Relaxed structures: Pnma PtSi(100) on C2/m CuNbO3(110)

4 cells of PtSi(100) on 2 of CuNbO3(110), with [01-1] along [001]; the film is strained by +2.9% and −3.8% in the plane and +0.2% along its normal. The learned potential PET-MAD placed the film on the substrate, for up to three pairs of terminations. DFT then relaxed up to 6 Å on each side of the interface, with the rest of the substrate held and the rest of the film rigid, and the same atoms of each slab alone.

The interface (32 Cu, 32 Nb, 96 O, 40 Pt and 40 Si atoms), relaxed in r2SCAN+rVV10:
240
Lattice="0.1782 6.6822 0 -12.6799 0 0 0 0 53.76" pbc="T T F"
O -10.527 4.808 7.18
O -4.187 4.808 7.18
O -8.191 3.447 7.615
O -1.851 3.447 7.615
Cu -9.819 6.419 7.609
Cu -3.479 6.419 7.609
Cu -7.487 5.119 7.718
Cu -1.147 5.119 7.718
O -11.942 2.466 7.833
O -5.602 2.466 7.833
O -6.949 0.064 7.963
O -0.609 0.064 7.963
O -9.322 1.391 8.024
O -2.982 1.391 8.024
Nb -10.204 3.261 8.071
Nb -3.864 3.261 8.071
Nb -7.326 1.785 8.357
Nb -0.986 1.785 8.357
O -10.15 3.653 9.872
O -3.81 3.653 9.872
O -7.334 2.052 10.23
O -0.994 2.052 10.23
O -10.699 6.176 11.188
O -4.359 6.176 11.188
O -8.128 4.629 11.531
O -1.788 4.629 11.531
Nb -10.152 4.519 11.623
Nb -3.812 4.519 11.623
Cu -10.047 0.952 11.835
Cu -3.707 0.952 11.835
O -11.9 3.616 11.91
O -5.561 3.616 11.91
Nb -7.246 2.862 11.96
Nb -0.906 2.862 11.96
Cu -7.437 6.211 12.237
Cu -1.097 6.211 12.237
O -9.297 2.518 12.397
O -2.957 2.518 12.397
O -6.802 1.107 12.805
O -0.462 1.107 12.805
O -9.991 4.675 13.632
O -3.652 4.675 13.632
O -7.483 3.278 14.025
O -1.143 3.278 14.025
Cu -9.187 6.256 14.203
Cu -2.847 6.256 14.203
O -11.239 2.174 14.533
O -4.899 2.174 14.533
Nb -9.534 2.921 14.491
Nb -3.193 2.921 14.491
Cu -6.775 4.859 14.62
Cu -0.435 4.859 14.62
Nb -6.638 1.322 14.827
Nb -0.298 1.322 14.827
O -8.67 1.157 14.896
O -2.33 1.157 14.896
O -12.326 6.335 15.289
O -5.986 6.335 15.289
O -9.365 3.71 16.17
O -3.026 3.71 16.17
O -6.713 2.222 16.565
O -0.373 2.222 16.565
O -9.914 6.279 17.445
O -3.574 6.279 17.445
O -7.408 4.775 17.838
O -1.068 4.775 17.838
Nb -9.44 4.61 17.908
Nb -3.1 4.61 17.908
Cu -9.303 1.073 18.114
Cu -2.963 1.073 18.114
Nb -6.545 3.011 18.243
Nb -0.205 3.011 18.243
O -11.18 3.758 18.201
O -4.84 3.758 18.201
Cu -6.713 6.359 18.532
Cu -0.373 6.359 18.532
O -8.595 2.654 18.709
O -2.255 2.654 18.709
O -12.427 1.257 19.102
O -6.087 1.257 19.102
O -9.276 4.825 19.93
O -2.936 4.825 19.93
O -6.768 3.428 20.323
O -0.428 3.428 20.323
Cu -8.472 6.406 20.5
Cu -2.132 6.406 20.5
O -10.523 2.324 20.831
O -4.183 2.324 20.831
Nb -8.818 3.071 20.789
Nb -2.478 3.071 20.789
Cu -12.399 5.009 20.918
Cu -6.059 5.009 20.918
Nb -12.262 1.472 21.124
Nb -5.922 1.472 21.124
O -7.955 1.307 21.194
O -1.615 1.307 21.194
O -11.611 6.485 21.587
O -5.271 6.485 21.587
O -8.65 3.86 22.468
O -2.31 3.86 22.468
O -12.337 2.372 22.862
O -5.997 2.372 22.862
O -9.198 6.429 23.743
O -2.859 6.429 23.743
O -6.693 4.925 24.136
O -0.353 4.925 24.136
Nb -8.725 4.76 24.206
Nb -2.385 4.76 24.206
Cu -8.588 1.224 24.412
Cu -2.248 1.224 24.412
Nb -12.169 3.161 24.541
Nb -5.829 3.161 24.541
O -10.464 3.908 24.499
O -4.124 3.908 24.499
Cu -12.338 6.509 24.829
Cu -5.998 6.509 24.829
O -7.88 2.804 25.007
O -1.54 2.804 25.007
O -11.711 1.407 25.4
O -5.371 1.407 25.4
O -8.561 4.975 26.228
O -2.221 4.975 26.228
O -12.399 3.571 26.637
O -6.066 3.587 26.625
Cu -1.393 6.546 26.79
Cu -7.746 6.553 26.776
O -9.813 2.468 27.072
O -3.442 2.459 27.105
Nb -8.113 3.218 27.084
Nb -1.76 3.219 27.091
Cu -11.641 5.136 27.174
Cu -5.343 5.155 27.222
Nb -11.524 1.551 27.399
O -0.877 1.445 27.487
O -7.253 1.457 27.472
Nb -5.215 1.626 27.452
O -10.774 6.58 27.789
O -4.547 6.632 27.863
O -8.051 4.041 28.783
O -1.679 3.984 28.831
O -5.282 2.54 29.131
O -11.479 2.378 29.166
Nb -1.659 4.216 30.722
Nb -7.986 4.495 30.651
O -5.992 4.643 30.68
O -12.353 4.657 30.808
Nb -11.459 2.859 30.936
O -8.213 6.227 30.945
Nb -5.174 2.773 31.008
O -2.083 5.947 31.022
O -3.327 3.263 31.127
O -9.773 3.799 31.108
O -0.698 2.47 31.31
O -5.279 1.023 31.364
O -7.247 2.875 31.812
O -10.81 1.33 31.918
Cu -1.746 0.908 31.975
Cu -5.093 5.918 31.964
Cu -11.754 5.346 32.427
Cu -7.456 6.468 32.679
Si -10.585 1.33 33.545
Si -7.361 2.865 33.469
Si -4.126 4.568 33.496
Si -0.876 6.257 33.655
Pt -5.116 2.628 34.332
Pt -1.942 4.325 34.395
Pt -11.715 3.264 34.497
Pt -8.388 4.829 34.517
Pt -5.331 6.465 34.515
Pt -8.43 1.09 34.59
Pt -2.216 1.491 34.56
Pt -11.297 6.115 34.635
Si -6.256 4.49 35.349
Si -9.567 3.028 35.42
Si -3.108 6.25 35.365
Si -0.029 1.371 35.451
Si -6.434 1.262 36.212
Si -3.246 2.926 36.223
Si -0.07 4.618 36.26
Si -9.45 6.268 36.294
Pt -8.71 1.598 37.315
Pt -5.512 3.248 37.266
Pt -2.333 4.935 37.273
Pt -4.991 6.066 37.334
Pt -11.76 6.609 37.323
Pt -1.962 1.064 37.371
Pt -11.432 2.748 37.38
Pt -8.214 4.411 37.377
Si -4.211 1.362 38.248
Si -1.007 3.054 38.243
Si -10.451 4.712 38.267
Si -7.223 6.383 38.253
Si -10.536 1.34 39.115
Si -7.322 3.011 39.115
Si -4.107 4.681 39.115
Si -0.892 6.352 39.115
Pt -8.261 1.036 40.069
Pt -2.391 1.568 40.13
Pt -5.046 2.707 40.069
Pt -11.857 3.239 40.13
Pt -1.832 4.377 40.069
Pt -8.642 4.909 40.13
Pt -11.297 6.048 40.069
Pt -5.428 6.58 40.13
Si -0.111 1.267 41.086
Si -9.576 2.938 41.086
Si -6.362 4.608 41.086
Si -3.147 6.279 41.086
Si -6.441 1.22 41.969
Si -3.226 2.891 41.969
Si -0.012 4.561 41.969
Si -9.477 6.232 41.969
Pt -8.701 1.543 42.835
Pt -5.487 3.214 42.835
Pt -2.272 4.884 42.835
Pt -11.738 6.555 42.835
Pt -1.885 1.016 42.922
Pt -11.35 2.686 42.922
Pt -8.136 4.357 42.922
Pt -4.921 6.027 42.922
Si -4.168 1.337 43.976
Si -0.954 3.008 43.976
Si -10.419 4.678 43.976
Si -7.205 6.349 43.976
Si -10.591 1.344 44.814
Si -7.377 3.015 44.814
Si -4.162 4.685 44.814
Si -0.948 6.356 44.814
Pt -8.395 1.091 45.658
Pt -5.181 2.761 45.658
Pt -1.966 4.432 45.658
Pt -11.431 6.102 45.658
Pt -2.325 1.585 45.769
Pt -11.79 3.255 45.769
Pt -8.576 4.926 45.769
Pt -5.362 6.596 45.769
Si -0.095 1.306 46.602
Si -9.56 2.977 46.602
Si -6.346 4.648 46.602
Si -3.131 6.318 46.602

The strained slab of Pnma PtSi(100) alone (40 Pt and 40 Si atoms), relaxed in r2SCAN+rVV10:
80
Lattice="0.1782 6.6822 0 -12.6799 0 0 0 0 26.88" pbc="T T F"
Si -10.478 1.277 6.925
Si -7.277 2.966 6.912
Si -4.048 4.616 6.926
Si -0.847 6.308 6.912
Pt -8.239 0.998 7.749
Pt -1.807 4.339 7.749
Pt -5.047 2.664 7.753
Pt -11.297 6.007 7.752
Pt -2.162 1.478 7.966
Pt -11.614 3.139 7.966
Pt -8.413 4.82 7.966
Pt -5.184 6.478 7.967
Si 0.026 1.21 8.763
Si -9.429 2.877 8.761
Si -6.226 4.551 8.763
Si -2.999 6.218 8.761
Si -6.498 1.212 9.593
Si -3.287 2.881 9.594
Si -0.069 4.553 9.594
Si -9.538 6.223 9.594
Pt -8.806 1.52 10.653
Pt -5.593 3.192 10.655
Pt -2.378 4.861 10.653
Pt -11.844 6.533 10.655
Pt -2.038 0.981 10.773
Pt -11.504 2.652 10.774
Pt -8.289 4.323 10.773
Pt -5.075 5.993 10.774
Si -4.27 1.317 11.621
Si -1.055 2.987 11.621
Si -10.521 4.658 11.621
Si -7.306 6.329 11.621
Si -10.548 1.288 12.507
Si -7.333 2.959 12.507
Si -4.119 4.629 12.507
Si -0.904 6.3 12.507
Pt -8.272 0.984 13.461
Pt -2.403 1.516 13.522
Pt -5.058 2.655 13.461
Pt -11.868 3.187 13.522
Pt -1.843 4.325 13.461
Pt -8.654 4.857 13.522
Pt -11.309 5.996 13.461
Pt -5.439 6.528 13.522
Si -0.122 1.215 14.477
Si -9.588 2.886 14.477
Si -6.373 4.556 14.477
Si -3.159 6.227 14.477
Si -6.453 1.168 15.361
Si -3.238 2.839 15.361
Si -0.024 4.509 15.361
Si -9.489 6.18 15.361
Pt -8.713 1.491 16.227
Pt -5.499 3.162 16.227
Pt -2.284 4.832 16.227
Pt -11.749 6.503 16.227
Pt -1.897 0.964 16.314
Pt -11.362 2.634 16.314
Pt -8.148 4.305 16.314
Pt -4.933 5.975 16.314
Si -4.18 1.285 17.368
Si -0.966 2.956 17.368
Si -10.431 4.626 17.368
Si -7.217 6.297 17.368
Si -10.603 1.292 18.206
Si -7.389 2.963 18.206
Si -4.174 4.633 18.206
Si -0.96 6.304 18.206
Pt -8.407 1.039 19.05
Pt -5.192 2.709 19.05
Pt -1.978 4.38 19.05
Pt -11.443 6.05 19.05
Pt -2.337 1.533 19.161
Pt -11.802 3.203 19.161
Pt -8.588 4.874 19.161
Pt -5.373 6.544 19.161
Si -0.106 1.254 19.994
Si -9.572 2.925 19.994
Si -6.357 4.596 19.994
Si -3.143 6.266 19.994

The interface (32 Cu, 32 Nb, 96 O, 40 Pt and 40 Si atoms), relaxed in r2SCAN+rVV10:
240
Lattice="0.1782 6.6822 0 -12.6799 0 0 0 0 51.84" pbc="T T F"
O -7.651 2.11 6.505
O -1.311 2.11 6.505
O -10.812 6.198 7.575
O -4.472 6.198 7.575
O -8.337 4.659 7.762
O -1.997 4.659 7.762
O -11.861 3.576 7.874
O -5.521 3.576 7.874
Nb -7.353 2.837 8.02
Nb -1.013 2.837 8.02
Cu -10.175 1.007 8.178
Cu -3.836 1.007 8.178
Nb -10.282 4.598 8.22
Nb -3.942 4.598 8.22
Cu -7.576 6.234 8.485
Cu -1.236 6.234 8.485
O -9.384 2.572 8.732
O -3.044 2.572 8.732
O -6.926 1.14 9.068
O -0.586 1.14 9.068
O -10.162 4.735 10.095
O -3.822 4.735 10.095
O -7.517 3.301 10.34
O -1.177 3.301 10.34
Cu -9.244 6.253 10.646
Cu -2.904 6.253 10.646
O -11.213 2.174 10.779
O -4.873 2.174 10.779
Nb -9.433 2.834 10.823
Nb -3.093 2.834 10.823
Cu -6.805 4.878 10.899
Cu -0.465 4.878 10.899
Nb -6.584 1.383 11.057
Nb -0.244 1.383 11.057
O -8.671 1.133 11.282
O -2.33 1.133 11.282
O -12.33 6.369 11.482
O -5.99 6.369 11.482
O -9.365 3.71 12.455
O -3.026 3.71 12.455
O -6.713 2.222 12.85
O -0.373 2.222 12.85
O -9.914 6.279 13.73
O -3.574 6.279 13.73
O -7.408 4.775 14.123
O -1.068 4.775 14.123
Nb -9.44 4.61 14.193
Nb -3.1 4.61 14.193
Cu -9.303 1.073 14.4
Cu -2.963 1.073 14.4
Nb -6.545 3.011 14.529
Nb -0.205 3.011 14.529
O -11.18 3.758 14.486
O -4.84 3.758 14.486
Cu -6.713 6.359 14.817
Cu -0.373 6.359 14.817
O -8.595 2.654 14.995
O -2.255 2.654 14.995
O -12.427 1.257 15.387
O -6.087 1.257 15.387
O -9.276 4.825 16.215
O -2.936 4.825 16.215
O -6.768 3.428 16.608
O -0.428 3.428 16.608
Cu -8.472 6.406 16.786
Cu -2.132 6.406 16.786
O -10.523 2.324 17.116
O -4.183 2.324 17.116
Nb -8.818 3.071 17.074
Nb -2.478 3.071 17.074
Cu -12.399 5.009 17.203
Cu -6.059 5.009 17.203
Nb -12.262 1.472 17.41
Nb -5.922 1.472 17.41
O -7.955 1.307 17.479
O -1.615 1.307 17.479
O -11.611 6.485 17.872
O -5.271 6.485 17.872
O -8.65 3.86 18.753
O -2.31 3.86 18.753
O -12.337 2.372 19.148
O -5.997 2.372 19.148
O -9.198 6.429 20.028
O -2.859 6.429 20.028
O -6.693 4.925 20.421
O -0.353 4.925 20.421
Nb -8.725 4.76 20.491
Nb -2.385 4.76 20.491
Cu -8.588 1.224 20.697
Cu -2.248 1.224 20.697
Nb -12.169 3.161 20.826
Nb -5.829 3.161 20.826
O -10.464 3.908 20.784
O -4.124 3.908 20.784
Cu -12.338 6.509 21.115
Cu -5.998 6.509 21.115
O -7.88 2.804 21.292
O -1.54 2.804 21.292
O -11.711 1.407 21.685
O -5.371 1.407 21.685
O -8.561 4.975 22.513
O -2.221 4.975 22.513
O -12.392 3.578 22.906
O -6.052 3.578 22.906
Cu -7.756 6.556 23.084
Cu -1.416 6.556 23.084
O -9.808 2.474 23.414
O -3.468 2.474 23.414
Nb -8.103 3.221 23.372
Nb -1.763 3.221 23.372
Cu -11.684 5.159 23.501
Cu -5.344 5.159 23.501
Nb -11.547 1.622 23.707
Nb -5.207 1.622 23.707
O -7.24 1.457 23.777
O -0.9 1.457 23.777
O -10.896 6.635 24.17
O -4.556 6.635 24.17
O -7.935 4.01 25.051
O -1.595 4.01 25.051
O -11.622 2.522 25.445
O -5.282 2.522 25.445
O -2.191 6.651 26.104
O -8.486 6.588 26.372
Nb -1.688 5.035 26.718
Nb -8.07 4.883 26.764
O -12.335 5.071 26.777
Cu -1.567 1.366 26.908
O -6.051 5.061 26.856
O -3.467 4.05 27.027
Cu -7.956 1.407 27.066
O -9.791 4.043 27.121
Nb -11.472 3.229 27.156
Nb -5.133 3.283 27.159
Cu -5.642 0.012 27.473
Cu -11.675 6.663 27.537
O -0.87 2.933 27.555
O -7.265 2.991 27.645
O -11.084 1.583 28.128
O -4.865 1.563 28.066
O -1.659 5.155 28.625
O -8.007 5.252 28.841
O -11.729 3.736 29.264
Cu -0.988 0.01 29.427
O -5.446 3.688 29.386
Cu -7.519 0.181 29.456
Nb -1.214 3.276 29.495
O -2.86 2.491 29.622
Nb -7.401 3.65 29.702
Cu -11.067 5.364 29.797
O -9.195 2.725 29.95
O -0.277 1.663 30.093
Nb -4.602 1.629 30.152
O -4.037 6.583 30.171
Nb -10.917 2.166 30.3
O -10.35 0.2 30.387
O -6.768 1.601 30.484
O -0.989 4.713 30.808
Cu -4.41 4.771 30.811
O -7.415 4.201 31.409
Si -10.062 6.503 32.039
Si -6.972 1.314 32.184
Si -3.675 3.077 32.27
Si -0.618 4.714 32.382
Pt -11.002 4.504 32.855
Pt -7.955 6.177 33.015
Pt -4.822 1.152 33.086
Pt -11.22 1.749 33.089
Pt -8.066 3.24 33.24
Pt -1.515 2.761 33.298
Pt -4.764 5.023 33.324
Pt -1.663 6.642 33.384
Si -12.069 6.463 33.957
Si -9.102 1.365 34.113
Si -5.84 3.087 34.127
Si -2.624 4.698 34.219
Si -12.181 3.088 34.929
Si -9.004 4.779 34.957
Si -5.79 6.454 34.951
Si -2.776 1.422 35.063
Pt -11.257 5.113 35.844
Pt -8.193 0.094 35.973
Pt -10.859 1.237 36.019
Pt -5.024 1.764 36
Pt -7.661 2.919 36.063
Pt -1.754 3.416 36.087
Pt -4.449 4.577 36.122
Pt -1.248 6.231 36.148
Si -9.95 3.237 36.938
Si -0.428 1.518 36.978
Si -6.724 4.889 36.963
Si -3.508 6.558 36.981
Si -6.822 1.491 37.838
Si -3.608 3.161 37.838
Si -0.393 4.832 37.838
Si -9.858 6.503 37.838
Pt -4.547 1.187 38.792
Pt -1.332 2.857 38.792
Pt -10.798 4.528 38.792
Pt -7.583 6.198 38.792
Pt -1.892 0.048 38.853
Pt -11.357 1.719 38.853
Pt -8.143 3.389 38.853
Pt -4.928 5.06 38.853
Si -9.077 1.418 39.809
Si -5.862 3.088 39.809
Si -2.648 4.759 39.809
Si -12.113 6.429 39.809
Si -2.727 1.371 40.692
Si -12.192 3.041 40.692
Si -8.978 4.712 40.692
Si -5.763 6.383 40.692
Pt -8.202 0.023 41.557
Pt -10.851 1.166 41.645
Pt -4.987 1.694 41.557
Pt -7.636 2.837 41.645
Pt -1.773 3.364 41.557
Pt -4.422 4.508 41.645
Pt -11.238 5.035 41.557
Pt -1.207 6.178 41.645
Si -0.455 1.488 42.699
Si -9.92 3.158 42.699
Si -6.705 4.829 42.699
Si -3.491 6.5 42.699
Si -6.877 1.495 43.537
Si -3.663 3.165 43.537
Si -0.448 4.836 43.537
Si -9.914 6.506 43.537
Pt -4.681 1.242 44.381
Pt -1.467 2.912 44.381
Pt -10.932 4.582 44.381
Pt -7.718 6.253 44.381
Pt -1.826 0.065 44.492
Pt -11.291 1.735 44.492
Pt -8.077 3.406 44.492
Pt -4.862 5.076 44.492
Si -9.061 1.457 45.325
Si -5.846 3.128 45.325
Si -2.632 4.798 45.325
Si -12.097 6.469 45.325
